Relaxed structures from a DFT study of an adlayer of atomic H on Si-terminated Mo5Si3(110)

They can include metastable forms and reference structures, such as a clean host or a free molecule. Learned potentials proposed many of the starting structures, and made any amorphous part.

A slab (HMo30Si24), relaxed in rev-vdW-DF2 with the first 21 atoms held:
55
Lattice="10.0396 0 0 -0.743 10.012 0 0 0 22.5" pbc="T T F"
Si 9.141 0.834 6
Si 7.344 2.503 6
Si 5.547 4.172 6
Si 3.75 5.84 6
Si 1.953 7.509 6
Si 0.156 9.178 6
Mo 6.842 0.161 7.01
Mo 1.4 1.508 7.01
Mo 3.248 3.498 7.01
Mo 7.846 4.845 7.01
Mo -0.346 6.835 7.01
Mo 4.251 8.183 7.01
Si 4.121 0.834 7.129
Si 0.527 4.172 7.129
Si 6.973 7.509 7.129
Mo 8.93 2.409 8.058
Mo 5.758 2.597 8.058
Mo 5.335 5.746 8.058
Mo 2.164 5.935 8.058
Mo 1.741 9.083 8.058
Mo 8.61 9.272 8.058
Mo 5.003 0.02 9.439
Si 0.77 0.81 9.382
Si 7.482 0.817 9.381
Mo 3.242 1.652 9.426
Mo 1.402 3.344 9.424
Si 3.871 4.169 9.376
Si 7.222 4.175 9.376
Mo -0.349 4.999 9.424
Mo 7.852 6.691 9.426
Si 0.284 7.533 9.382
Si 3.611 7.526 9.381
Mo 6.091 8.323 9.439
Mo 8.941 2.438 10.708
Mo 5.741 2.581 10.722
Mo 5.352 5.762 10.722
Mo 2.153 5.905 10.708
Mo 1.762 9.11 10.79
Mo 8.589 9.245 10.79
Mo 6.827 0.161 11.734
Mo 1.407 1.564 11.71
Mo 3.24 3.484 11.732
Mo 7.853 4.86 11.733
Mo -0.353 6.779 11.71
Mo 4.266 8.183 11.734
Si 4.114 0.84 11.85
Si 0.527 4.172 11.845
Si 6.979 7.504 11.85
Si 9.149 0.912 12.737
Si 7.338 2.511 12.744
Si 3.755 5.832 12.744
Si 1.945 7.431 12.737
Si 5.547 4.171 12.75
Si 0.156 9.178 12.823
H 0.156 9.178 14.323

A slab (H4Mo30Si24), relaxed in rev-vdW-DF2 with the first 21 atoms held:
58
Lattice="10.0396 0 0 -0.743 10.012 0 0 0 22.5" pbc="T T F"
Si 9.141 0.834 6
Si 7.344 2.503 6
Si 5.547 4.172 6
Si 3.75 5.84 6
Si 1.953 7.509 6
Si 0.156 9.178 6
Mo 6.842 0.161 7.01
Mo 1.4 1.508 7.01
Mo 3.248 3.498 7.01
Mo 7.846 4.845 7.01
Mo -0.346 6.835 7.01
Mo 4.251 8.183 7.01
Si 4.121 0.834 7.129
Si 0.527 4.172 7.129
Si 6.973 7.509 7.129
Mo 8.93 2.409 8.058
Mo 5.758 2.597 8.058
Mo 5.335 5.746 8.058
Mo 2.164 5.935 8.058
Mo 1.741 9.083 8.058
Mo 8.61 9.272 8.058
Mo 5.01 0.012 9.427
Si 0.769 0.808 9.398
Si 7.485 0.814 9.397
Mo 3.231 1.654 9.413
Mo 1.41 3.338 9.419
Si 3.871 4.161 9.394
Si 7.222 4.182 9.394
Mo -0.356 5.005 9.419
Mo 7.863 6.689 9.413
Si 0.285 7.535 9.398
Si 3.608 7.529 9.397
Mo 6.083 8.332 9.427
Mo 8.929 2.426 10.725
Mo 5.753 2.593 10.735
Mo 5.34 5.75 10.735
Mo 2.164 5.917 10.724
Mo 1.752 9.093 10.814
Mo 8.598 9.261 10.814
Si 4.116 0.841 11.726
Si 0.527 4.171 11.729
Si 6.977 7.503 11.726
Mo 6.8 0.131 11.83
Mo 1.427 1.588 11.797
Mo 3.215 3.464 11.837
Mo 7.878 4.878 11.836
Mo -0.373 6.754 11.797
Mo 4.293 8.211 11.83
Si 9.154 0.911 12.759
Si 7.339 2.504 12.758
Si 5.546 4.171 12.763
Si 3.753 5.838 12.759
Si 1.94 7.431 12.759
Si 0.155 9.177 12.869
H 2.322 2.495 13.188
H 8.77 5.848 13.188
H 5.174 9.179 13.186
H 0.155 9.178 14.369

A slab (H4Mo30Si24), relaxed in rev-vdW-DF2 with the first 21 atoms held:
58
Lattice="10.0396 0 0 -0.743 10.012 0 0 0 22.5" pbc="T T F"
Si 9.141 0.834 6
Si 7.344 2.503 6
Si 5.547 4.172 6
Si 3.75 5.84 6
Si 1.953 7.509 6
Si 0.156 9.178 6
Mo 6.842 0.161 7.01
Mo 1.4 1.508 7.01
Mo 3.248 3.498 7.01
Mo 7.846 4.845 7.01
Mo -0.346 6.835 7.01
Mo 4.251 8.183 7.01
Si 4.121 0.834 7.129
Si 0.527 4.172 7.129
Si 6.973 7.509 7.129
Mo 8.93 2.409 8.058
Mo 5.758 2.597 8.058
Mo 5.335 5.746 8.058
Mo 2.164 5.935 8.058
Mo 1.741 9.083 8.058
Mo 8.61 9.272 8.058
Mo 5.015 0.005 9.428
Si 0.771 0.834 9.39
Si 7.462 0.815 9.418
Mo 3.233 1.664 9.422
Mo 1.414 3.342 9.419
Si 3.861 4.183 9.396
Si 7.232 4.178 9.397
Mo -0.363 4.998 9.427
Mo 7.867 6.686 9.426
Si 0.281 7.505 9.394
Si 3.625 7.509 9.396
Mo 6.081 8.328 9.412
Mo 5.75 2.598 10.712
Mo 5.35 5.76 10.745
Mo 2.159 5.931 10.744
Mo 1.745 9.096 10.732
Mo 8.926 2.394 10.752
Mo 8.594 9.277 10.756
Si 4.129 0.832 11.727
Si 0.53 4.169 11.718
Si 6.966 7.534 11.726
Mo 1.458 1.543 11.818
Mo 3.218 3.463 11.839
Mo -0.38 6.805 11.835
Mo 4.275 8.212 11.826
Mo 6.794 0.155 11.946
Mo 7.893 4.913 11.854
Si 5.535 4.169 12.744
Si 9.198 0.826 12.793
Si 7.369 2.568 12.751
Si 3.749 5.846 12.77
Si 1.961 7.517 12.767
Si 0.17 9.176 12.764
H 2.323 2.514 13.187
H 8.778 5.861 13.207
H 5.214 9.121 13.217
H 6.528 1.293 13.425

A slab (H4Mo30Si24), relaxed in rev-vdW-DF2 with the first 21 atoms held:
58
Lattice="10.0396 0 0 -0.743 10.012 0 0 0 22.5" pbc="T T F"
Si 9.141 0.834 6
Si 7.344 2.503 6
Si 5.547 4.172 6
Si 3.75 5.84 6
Si 1.953 7.509 6
Si 0.156 9.178 6
Mo 6.842 0.161 7.01
Mo 1.4 1.508 7.01
Mo 3.248 3.498 7.01
Mo 7.846 4.845 7.01
Mo -0.346 6.835 7.01
Mo 4.251 8.183 7.01
Si 4.121 0.834 7.129
Si 0.527 4.172 7.129
Si 6.973 7.509 7.129
Mo 8.93 2.409 8.058
Mo 5.758 2.597 8.058
Mo 5.335 5.746 8.058
Mo 2.164 5.935 8.058
Mo 1.741 9.083 8.058
Mo 8.61 9.272 8.058
Mo 5.009 0.011 9.403
Si 0.778 0.833 9.394
Si 7.468 0.863 9.395
Mo 3.238 1.655 9.427
Si 7.218 4.144 9.384
Si 3.875 4.168 9.394
Mo -0.356 4.992 9.395
Mo 7.857 6.687 9.401
Si 0.305 7.514 9.384
Si 3.597 7.508 9.394
Mo 6.083 8.335 9.432
Mo 1.41 3.352 9.457
Mo 5.336 5.775 10.709
Mo 8.581 9.269 10.709
Mo 8.957 2.42 10.812
Mo 5.751 2.588 10.808
Mo 2.155 5.908 10.812
Mo 1.75 9.091 10.807
Si 4.13 0.827 11.723
Mo 7.845 4.896 11.704
Mo -0.395 6.832 11.704
Mo 6.816 0.082 11.793
Mo 1.444 1.539 11.814
Mo 3.221 3.453 11.813
Si 0.446 4.247 11.796
Si 7.019 7.466 11.791
Mo 4.327 8.215 11.793
Si 5.575 4.25 12.745
Si 0.08 9.145 12.745
Si 9.13 0.765 12.757
Si 3.817 5.856 12.756
Si 7.351 2.492 12.855
Si 1.963 7.503 12.856
H 2.287 2.539 13.17
H 5.174 9.179 13.183
H 7.387 2.547 14.354
H 1.911 7.462 14.354

A slab (H4Mo30Si24), relaxed in rev-vdW-DF2 with the first 21 atoms held:
58
Lattice="10.0396 0 0 -0.743 10.012 0 0 0 22.5" pbc="T T F"
Si 9.141 0.834 6
Si 7.344 2.503 6
Si 5.547 4.172 6
Si 3.75 5.84 6
Si 1.953 7.509 6
Si 0.156 9.178 6
Mo 6.842 0.161 7.01
Mo 1.4 1.508 7.01
Mo 3.248 3.498 7.01
Mo 7.846 4.845 7.01
Mo -0.346 6.835 7.01
Mo 4.251 8.183 7.01
Si 4.121 0.834 7.129
Si 0.527 4.172 7.129
Si 6.973 7.509 7.129
Mo 8.93 2.409 8.058
Mo 5.758 2.597 8.058
Mo 5.335 5.746 8.058
Mo 2.164 5.935 8.058
Mo 1.741 9.083 8.058
Mo 8.61 9.272 8.058
Mo 5.007 0.018 9.445
Si 0.753 0.825 9.389
Si 7.495 0.84 9.393
Mo 3.237 1.649 9.411
Mo 1.403 3.346 9.412
Si 3.887 4.151 9.381
Si 7.212 4.155 9.391
Mo -0.354 5.001 9.431
Mo 7.859 6.68 9.407
Si 0.287 7.532 9.392
Si 3.612 7.531 9.391
Mo 6.092 8.34 9.419
Mo 5.338 5.766 10.712
Mo 2.148 5.926 10.72
Mo 8.923 2.45 10.786
Mo 5.75 2.57 10.805
Mo 1.77 9.09 10.811
Mo 8.611 9.252 10.787
Mo 1.394 1.54 11.71
Mo 3.231 3.499 11.724
Si 6.978 7.506 11.726
Mo 6.82 0.092 11.781
Si 4.051 0.896 11.794
Si 0.576 4.127 11.788
Mo 7.87 4.923 11.789
Mo -0.37 6.763 11.792
Mo 4.305 8.211 11.819
Si 9.151 0.842 12.744
Si 5.548 4.248 12.74
Si 3.754 5.837 12.741
Si 1.95 7.433 12.761
Si 7.333 2.504 12.867
Si 0.168 9.162 12.861
H 8.786 5.827 13.177
H 5.155 9.218 13.17
H 7.306 2.52 14.367
H 0.239 9.203 14.36

A slab (H6Mo30Si24), relaxed in rev-vdW-DF2 with the first 21 atoms held:
60
Lattice="10.0396 0 0 -0.743 10.012 0 0 0 22.5" pbc="T T F"
Si 9.141 0.834 6
Si 7.344 2.503 6
Si 5.547 4.172 6
Si 3.75 5.84 6
Si 1.953 7.509 6
Si 0.156 9.178 6
Mo 6.842 0.161 7.01
Mo 1.4 1.508 7.01
Mo 3.248 3.498 7.01
Mo 7.846 4.845 7.01
Mo -0.346 6.835 7.01
Mo 4.251 8.183 7.01
Si 4.121 0.834 7.129
Si 0.527 4.172 7.129
Si 6.973 7.509 7.129
Mo 8.93 2.409 8.058
Mo 5.758 2.597 8.058
Mo 5.335 5.746 8.058
Mo 2.164 5.935 8.058
Mo 1.741 9.083 8.058
Mo 8.61 9.272 8.058
Mo 5.018 0.023 9.411
Si 0.734 0.819 9.394
Si 7.509 0.85 9.394
Mo 3.224 1.646 9.41
Mo 1.407 3.338 9.419
Si 3.884 4.144 9.389
Si 7.232 4.14 9.392
Mo -0.354 5.003 9.416
Mo 7.853 6.677 9.417
Si 0.267 7.54 9.393
Si 3.615 7.536 9.389
Mo 6.092 8.342 9.419
Mo 5.334 5.765 10.715
Mo 2.164 5.916 10.715
Mo 8.937 2.444 10.842
Mo 5.734 2.597 10.788
Mo 1.764 9.084 10.788
Mo 8.6 9.238 10.842
Mo 6.773 0.104 11.748
Si 4.121 0.835 11.72
Mo 1.469 1.564 11.748
Si 0.525 4.166 11.734
Si 6.973 7.515 11.734
Mo 3.21 3.471 11.825
Mo 7.861 4.926 11.796
Mo -0.361 6.754 11.796
Mo 4.289 8.209 11.825
Si 5.557 4.259 12.749
Si 1.943 7.423 12.75
Si 9.141 0.835 12.824
Si 7.274 2.499 12.845
Si 3.749 5.84 12.752
Si 0.222 9.18 12.845
H 2.312 2.484 13.169
H 8.767 5.842 13.178
H 5.182 9.201 13.169
H 9.144 0.84 14.323
H 7.241 2.437 14.344
H 0.253 9.244 14.344

A slab (H6Mo30Si24), relaxed in rev-vdW-DF2 with the first 21 atoms held:
60
Lattice="10.0396 0 0 -0.743 10.012 0 0 0 22.5" pbc="T T F"
Si 9.141 0.834 6
Si 7.344 2.503 6
Si 5.547 4.172 6
Si 3.75 5.84 6
Si 1.953 7.509 6
Si 0.156 9.178 6
Mo 6.842 0.161 7.01
Mo 1.4 1.508 7.01
Mo 3.248 3.498 7.01
Mo 7.846 4.845 7.01
Mo -0.346 6.835 7.01
Mo 4.251 8.183 7.01
Si 4.121 0.834 7.129
Si 0.527 4.172 7.129
Si 6.973 7.509 7.129
Mo 8.93 2.409 8.058
Mo 5.758 2.597 8.058
Mo 5.335 5.746 8.058
Mo 2.164 5.935 8.058
Mo 1.741 9.083 8.058
Mo 8.61 9.272 8.058
Mo 5.011 0.009 9.414
Si 0.741 0.806 9.391
Si 7.503 0.82 9.395
Mo 3.228 1.658 9.403
Mo 1.408 3.339 9.397
Si 3.874 4.19 9.39
Si 7.225 4.179 9.391
Mo -0.352 5.003 9.421
Mo 7.86 6.69 9.428
Si 0.286 7.526 9.399
Si 3.606 7.504 9.391
Mo 6.086 8.33 9.413
Mo 5.746 2.588 10.706
Mo 8.93 2.429 10.787
Mo 5.348 5.759 10.81
Mo 2.167 5.914 10.789
Mo 1.75 9.097 10.774
Mo 8.586 9.253 10.878
Si 4.111 0.843 11.723
Mo 1.459 1.569 11.74
Si 0.541 4.16 11.719
Si 6.969 7.518 11.735
Mo 6.751 0.138 11.794
Mo 3.228 3.435 11.788
Mo 7.882 4.877 11.815
Mo -0.359 6.764 11.793
Mo 4.269 8.243 11.783
Si 7.266 2.479 12.744
Si 5.531 4.1 12.75
Si 1.954 7.5 12.749
Si 9.145 0.899 12.849
Si 3.76 5.839 12.881
Si 0.206 9.19 12.857
H 2.309 2.499 13.159
H 8.783 5.837 13.17
H 5.162 9.176 13.171
H 9.206 0.923 14.348
H 3.801 5.834 14.382
H 0.202 9.271 14.356

A slab (H6Mo30Si24), relaxed in rev-vdW-DF2 with the first 21 atoms held:
60
Lattice="10.0396 0 0 -0.743 10.012 0 0 0 22.5" pbc="T T F"
Si 9.141 0.834 6
Si 7.344 2.503 6
Si 5.547 4.172 6
Si 3.75 5.84 6
Si 1.953 7.509 6
Si 0.156 9.178 6
Mo 6.842 0.161 7.01
Mo 1.4 1.508 7.01
Mo 3.248 3.498 7.01
Mo 7.846 4.845 7.01
Mo -0.346 6.835 7.01
Mo 4.251 8.183 7.01
Si 4.121 0.834 7.129
Si 0.527 4.172 7.129
Si 6.973 7.509 7.129
Mo 8.93 2.409 8.058
Mo 5.758 2.597 8.058
Mo 5.335 5.746 8.058
Mo 2.164 5.935 8.058
Mo 1.741 9.083 8.058
Mo 8.61 9.272 8.058
Mo 5.004 0.008 9.411
Si 0.751 0.835 9.394
Si 7.491 0.834 9.393
Mo 3.238 1.661 9.411
Mo 1.41 3.345 9.411
Si 3.897 4.171 9.393
Si 7.196 4.172 9.394
Mo -0.356 4.998 9.411
Mo 7.855 6.683 9.411
Si 0.303 7.508 9.393
Si 3.602 7.51 9.394
Mo 6.089 8.335 9.411
Mo 8.929 2.428 10.792
Mo 5.758 2.577 10.792
Mo 5.335 5.765 10.792
Mo 2.164 5.914 10.792
Mo 1.741 9.102 10.792
Mo 8.61 9.251 10.792
Si 4.12 0.834 11.723
Si 0.526 4.171 11.723
Si 6.971 7.509 11.723
Mo 6.817 0.105 11.786
Mo 1.425 1.562 11.787
Mo 3.223 3.443 11.786
Mo 7.871 4.899 11.787
Mo -0.371 6.78 11.786
Mo 4.276 8.236 11.787
Si 9.142 0.833 12.748
Si 5.548 4.171 12.748
Si 1.954 7.508 12.748
Si 7.344 2.502 12.886
Si 3.75 5.839 12.886
Si 0.156 9.177 12.886
H 2.319 2.511 13.162
H 8.764 5.848 13.162
H 5.17 9.185 13.162
H 7.347 2.504 14.387
H 3.753 5.841 14.387
H 0.159 9.178 14.387

A slab (H6Mo30Si24), relaxed in rev-vdW-DF2 with the first 21 atoms held:
60
Lattice="10.0396 0 0 -0.743 10.012 0 0 0 22.5" pbc="T T F"
Si 9.141 0.834 6
Si 7.344 2.503 6
Si 5.547 4.172 6
Si 3.75 5.84 6
Si 1.953 7.509 6
Si 0.156 9.178 6
Mo 6.842 0.161 7.01
Mo 1.4 1.508 7.01
Mo 3.248 3.498 7.01
Mo 7.846 4.845 7.01
Mo -0.346 6.835 7.01
Mo 4.251 8.183 7.01
Si 4.121 0.834 7.129
Si 0.527 4.172 7.129
Si 6.973 7.509 7.129
Mo 8.93 2.409 8.058
Mo 5.758 2.597 8.058
Mo 5.335 5.746 8.058
Mo 2.164 5.935 8.058
Mo 1.741 9.083 8.058
Mo 8.61 9.272 8.058
Mo 5.007 0.011 9.408
Si 0.782 0.844 9.396
Si 7.462 0.872 9.391
Mo 3.236 1.661 9.434
Mo 1.42 3.355 9.431
Si 7.221 4.147 9.389
Si 3.877 4.175 9.391
Mo -0.358 4.992 9.394
Mo 7.87 6.684 9.423
Si 0.298 7.5 9.403
Si 3.603 7.509 9.394
Mo 6.087 8.342 9.414
Mo 5.35 5.767 10.712
Mo 8.593 9.278 10.709
Mo 8.956 2.431 10.813
Mo 5.755 2.597 10.814
Mo 2.155 5.928 10.815
Mo 1.744 9.079 10.814
Si 4.138 0.832 11.716
Si 0.515 4.211 11.721
Si 6.982 7.517 11.731
Mo 6.828 0.101 11.788
Mo 1.459 1.593 11.838
Mo 3.232 3.478 11.812
Mo 7.867 4.919 11.775
Mo -0.434 6.831 11.844
Mo 4.357 8.222 11.79
Si 9.116 0.783 12.747
Si 0.122 9.254 12.719
Si 5.581 4.257 12.761
Si 3.837 5.864 12.757
Si 2.078 7.534 12.847
Si 7.35 2.518 12.873
H 2.332 2.547 13.19
H 8.819 5.784 13.168
H 5.18 9.204 13.177
H -0.469 7.924 13.458
H 1.856 7.553 14.33
H 7.363 2.53 14.374

A slab (H8Mo30Si24), relaxed in rev-vdW-DF2 with the first 21 atoms held:
62
Lattice="10.0396 0 0 -0.743 10.012 0 0 0 22.5" pbc="T T F"
Si 9.141 0.834 6
Si 7.344 2.503 6
Si 5.547 4.172 6
Si 3.75 5.84 6
Si 1.953 7.509 6
Si 0.156 9.178 6
Mo 6.842 0.161 7.01
Mo 1.4 1.508 7.01
Mo 3.248 3.498 7.01
Mo 7.846 4.845 7.01
Mo -0.346 6.835 7.01
Mo 4.251 8.183 7.01
Si 4.121 0.834 7.129
Si 0.527 4.172 7.129
Si 6.973 7.509 7.129
Mo 8.93 2.409 8.058
Mo 5.758 2.597 8.058
Mo 5.335 5.746 8.058
Mo 2.164 5.935 8.058
Mo 1.741 9.083 8.058
Mo 8.61 9.272 8.058
Mo 5.008 0.011 9.411
Si 0.735 0.826 9.385
Si 7.487 0.857 9.388
Mo 3.23 1.656 9.4
Mo 1.418 3.35 9.4
Si 7.201 4.149 9.388
Si 3.913 4.18 9.384
Mo -0.36 4.995 9.411
Mo 7.849 6.678 9.416
Si 0.28 7.52 9.387
Si 3.626 7.498 9.387
Mo 6.096 8.34 9.416
Mo 8.954 2.43 10.813
Mo 5.733 2.577 10.813
Mo 5.344 5.784 10.841
Mo 2.153 5.92 10.765
Mo 1.752 9.098 10.765
Mo 8.6 9.235 10.841
Mo 6.782 0.105 11.746
Si 4.115 0.845 11.725
Mo 1.461 1.555 11.74
Mo 3.187 3.451 11.74
Si 0.533 4.161 11.725
Mo 7.906 4.901 11.745
Si 6.972 7.509 11.739
Mo -0.359 6.769 11.786
Mo 4.264 8.249 11.786
Si 1.953 7.509 12.732
Si 9.146 0.826 12.82
Si 7.343 2.502 12.819
Si 5.542 4.181 12.82
Si 3.687 5.831 12.854
Si 0.217 9.185 12.854
H 2.323 2.505 13.146
H 8.768 5.824 13.158
H 5.174 9.197 13.158
H 9.147 0.82 14.319
H 7.343 2.503 14.319
H 5.545 4.191 14.319
H 3.682 5.761 14.354
H 0.222 9.257 14.353

A slab (H8Mo30Si24), relaxed in rev-vdW-DF2 with the first 21 atoms held:
62
Lattice="10.0396 0 0 -0.743 10.012 0 0 0 22.5" pbc="T T F"
Si 9.141 0.834 6
Si 7.344 2.503 6
Si 5.547 4.172 6
Si 3.75 5.84 6
Si 1.953 7.509 6
Si 0.156 9.178 6
Mo 6.842 0.161 7.01
Mo 1.4 1.508 7.01
Mo 3.248 3.498 7.01
Mo 7.846 4.845 7.01
Mo -0.346 6.835 7.01
Mo 4.251 8.183 7.01
Si 4.121 0.834 7.129
Si 0.527 4.172 7.129
Si 6.973 7.509 7.129
Mo 8.93 2.409 8.058
Mo 5.758 2.597 8.058
Mo 5.335 5.746 8.058
Mo 2.164 5.935 8.058
Mo 1.741 9.083 8.058
Mo 8.61 9.272 8.058
Mo 5.007 0.005 9.42
Si 0.755 0.793 9.385
Si 7.474 0.828 9.393
Mo 3.234 1.663 9.397
Mo 1.412 3.342 9.388
Si 3.9 4.202 9.391
Si 7.214 4.181 9.405
Mo -0.366 4.998 9.421
Mo 7.859 6.697 9.41
Si 0.284 7.524 9.39
Si 3.62 7.487 9.39
Mo 6.081 8.325 9.425
Mo 8.948 2.396 10.752
Mo 5.755 2.602 10.779
Mo 2.157 5.915 10.769
Mo 1.742 9.09 10.772
Mo 5.363 5.769 10.885
Mo 8.57 9.245 10.882
Si 4.097 0.847 11.713
Mo 1.44 1.55 11.739
Mo 3.16 3.436 11.742
Si 0.533 4.149 11.717
Si 6.979 7.486 11.741
Mo 6.743 0.108 11.809
Mo 7.94 4.84 11.848
Mo -0.345 6.762 11.768
Mo 4.25 8.253 11.778
Si 7.324 2.436 12.711
Si 1.941 7.499 12.747
Si 5.399 4.074 12.831
Si 9.166 0.875 12.855
Si 3.69 5.826 12.862
Si 0.203 9.181 12.858
H 2.308 2.488 13.15
H 8.744 5.883 13.158
H 5.157 9.157 13.177
H 7.954 3.779 13.441
H 5.586 4.048 14.318
H 9.202 0.859 14.358
H 3.746 5.796 14.363
H 0.174 9.229 14.358

A slab (H8Mo30Si24), relaxed in rev-vdW-DF2 with the first 21 atoms held:
62
Lattice="10.0396 0 0 -0.743 10.012 0 0 0 22.5" pbc="T T F"
Si 9.141 0.834 6
Si 7.344 2.503 6
Si 5.547 4.172 6
Si 3.75 5.84 6
Si 1.953 7.509 6
Si 0.156 9.178 6
Mo 6.842 0.161 7.01
Mo 1.4 1.508 7.01
Mo 3.248 3.498 7.01
Mo 7.846 4.845 7.01
Mo -0.346 6.835 7.01
Mo 4.251 8.183 7.01
Si 4.121 0.834 7.129
Si 0.527 4.172 7.129
Si 6.973 7.509 7.129
Mo 8.93 2.409 8.058
Mo 5.758 2.597 8.058
Mo 5.335 5.746 8.058
Mo 2.164 5.935 8.058
Mo 1.741 9.083 8.058
Mo 8.61 9.272 8.058
Mo 5.007 0.014 9.435
Si 0.753 0.812 9.373
Si 7.49 0.854 9.381
Mo 3.238 1.655 9.402
Mo 1.41 3.351 9.402
Si 3.894 4.194 9.372
Si 7.199 4.152 9.38
Mo -0.357 4.994 9.435
Mo 7.859 6.685 9.411
Si 0.297 7.532 9.38
Si 3.607 7.488 9.38
Mo 6.086 8.332 9.411
Mo 8.957 2.454 10.807
Mo 5.733 2.552 10.807
Mo 5.356 5.769 10.797
Mo 2.12 5.906 10.806
Mo 1.785 9.114 10.808
Mo 8.588 9.248 10.799
Mo 6.793 0.091 11.739
Mo 1.432 1.542 11.665
Mo 3.216 3.463 11.663
Mo 7.897 4.914 11.739
Mo -0.412 6.78 11.739
Si 6.972 7.509 11.74
Mo 4.317 8.239 11.739
Si 4.063 0.889 11.804
Si 0.586 4.118 11.805
Si 9.134 0.835 12.795
Si 7.344 2.502 12.804
Si 5.558 4.173 12.793
Si 3.749 5.85 12.792
Si 1.953 7.51 12.804
Si 0.157 9.169 12.795
H 8.808 5.805 13.151
H 5.137 9.214 13.151
H 9.187 0.866 14.293
H 7.341 2.504 14.303
H 5.494 4.14 14.29
H 3.72 5.786 14.29
H 1.95 7.507 14.304
H 0.181 9.229 14.293

A slab (H8Mo30Si24), relaxed in rev-vdW-DF2 with the first 21 atoms held:
62
Lattice="10.0396 0 0 -0.743 10.012 0 0 0 22.5" pbc="T T F"
Si 9.141 0.834 6
Si 7.344 2.503 6
Si 5.547 4.172 6
Si 3.75 5.84 6
Si 1.953 7.509 6
Si 0.156 9.178 6
Mo 6.842 0.161 7.01
Mo 1.4 1.508 7.01
Mo 3.248 3.498 7.01
Mo 7.846 4.845 7.01
Mo -0.346 6.835 7.01
Mo 4.251 8.183 7.01
Si 4.121 0.834 7.129
Si 0.527 4.172 7.129
Si 6.973 7.509 7.129
Mo 8.93 2.409 8.058
Mo 5.758 2.597 8.058
Mo 5.335 5.746 8.058
Mo 2.164 5.935 8.058
Mo 1.741 9.083 8.058
Mo 8.61 9.272 8.058
Mo 4.997 0.005 9.403
Si 0.788 0.84 9.386
Si 7.443 0.867 9.391
Mo 3.244 1.665 9.415
Mo 1.425 3.354 9.402
Si 3.899 4.188 9.391
Si 7.189 4.16 9.396
Mo -0.362 4.984 9.417
Mo 7.855 6.685 9.426
Si 0.303 7.49 9.398
Si 3.609 7.48 9.386
Mo 6.077 8.339 9.392
Mo 8.588 9.277 10.708
Mo 8.96 2.402 10.788
Mo 5.758 2.571 10.844
Mo 5.342 5.774 10.815
Mo 2.144 5.921 10.839
Mo 1.735 9.102 10.786
Si 4.13 0.834 11.715
Si 0.575 4.138 11.702
Si 6.914 7.551 11.701
Mo 4.292 8.248 11.748
Mo 6.825 0.084 11.799
Mo 1.437 1.542 11.818
Mo 3.199 3.437 11.758
Mo 7.893 4.873 11.751
Mo -0.407 6.847 11.797
Si 9.126 0.758 12.757
Si 5.554 4.168 12.83
Si 3.741 5.846 12.833
H 8.011 6.551 12.825
Si 0.08 9.166 12.753
Si 7.412 2.503 12.855
H 9.45 5.213 12.86
Si 1.953 7.578 12.853
H 2.369 2.493 13.169
H 5.122 9.198 13.166
H 5.568 4.172 14.331
H 3.736 5.854 14.333
H 7.437 2.572 14.354
H 2.004 7.601 14.353

A slab (H10Mo30Si24), relaxed in rev-vdW-DF2 with the first 21 atoms held:
64
Lattice="10.0396 0 0 -0.743 10.012 0 0 0 22.5" pbc="T T F"
Si 9.141 0.834 6
Si 7.344 2.503 6
Si 5.547 4.172 6
Si 3.75 5.84 6
Si 1.953 7.509 6
Si 0.156 9.178 6
Mo 6.842 0.161 7.01
Mo 1.4 1.508 7.01
Mo 3.248 3.498 7.01
Mo 7.846 4.845 7.01
Mo -0.346 6.835 7.01
Mo 4.251 8.183 7.01
Si 4.121 0.834 7.129
Si 0.527 4.172 7.129
Si 6.973 7.509 7.129
Mo 8.93 2.409 8.058
Mo 5.758 2.597 8.058
Mo 5.335 5.746 8.058
Mo 2.164 5.935 8.058
Mo 1.741 9.083 8.058
Mo 8.61 9.272 8.058
Mo 5.013 0.021 9.408
Si 0.759 0.808 9.381
Si 7.503 0.839 9.379
Mo 3.233 1.668 9.413
Mo 1.398 3.344 9.382
Si 3.873 4.182 9.411
Si 7.203 4.164 9.373
Mo -0.353 5.004 9.406
Mo 7.864 6.693 9.406
Si 0.307 7.531 9.383
Si 3.603 7.485 9.391
Mo 6.078 8.327 9.408
Mo 8.95 2.448 10.804
Mo 5.764 2.574 10.794
Mo 5.355 5.747 10.838
Mo 2.148 5.904 10.842
Mo 1.782 9.107 10.81
Mo 8.594 9.254 10.819
Mo 6.797 0.13 11.745
Si 4.129 0.847 11.737
Mo 1.46 1.562 11.712
Si 0.555 4.166 11.719
Mo 7.943 4.917 11.723
Mo -0.382 6.797 11.744
Si 6.981 7.514 11.717
Mo 4.315 8.274 11.75
Mo 3.254 3.437 11.849
Si 9.16 0.855 12.808
Si 7.358 2.52 12.822
Si 3.791 5.968 12.829
Si 1.96 7.53 12.831
Si 0.171 9.199 12.817
Si 5.601 4.215 12.852
H 2.258 2.545 13.136
H 8.792 5.847 13.146
H 5.202 9.194 13.156
H 4.088 3.433 13.413
H 9.178 0.86 14.308
H 7.374 2.534 14.323
H 5.749 4.435 14.328
H 3.772 5.797 14.317
H 1.938 7.513 14.332
H 0.174 9.22 14.316
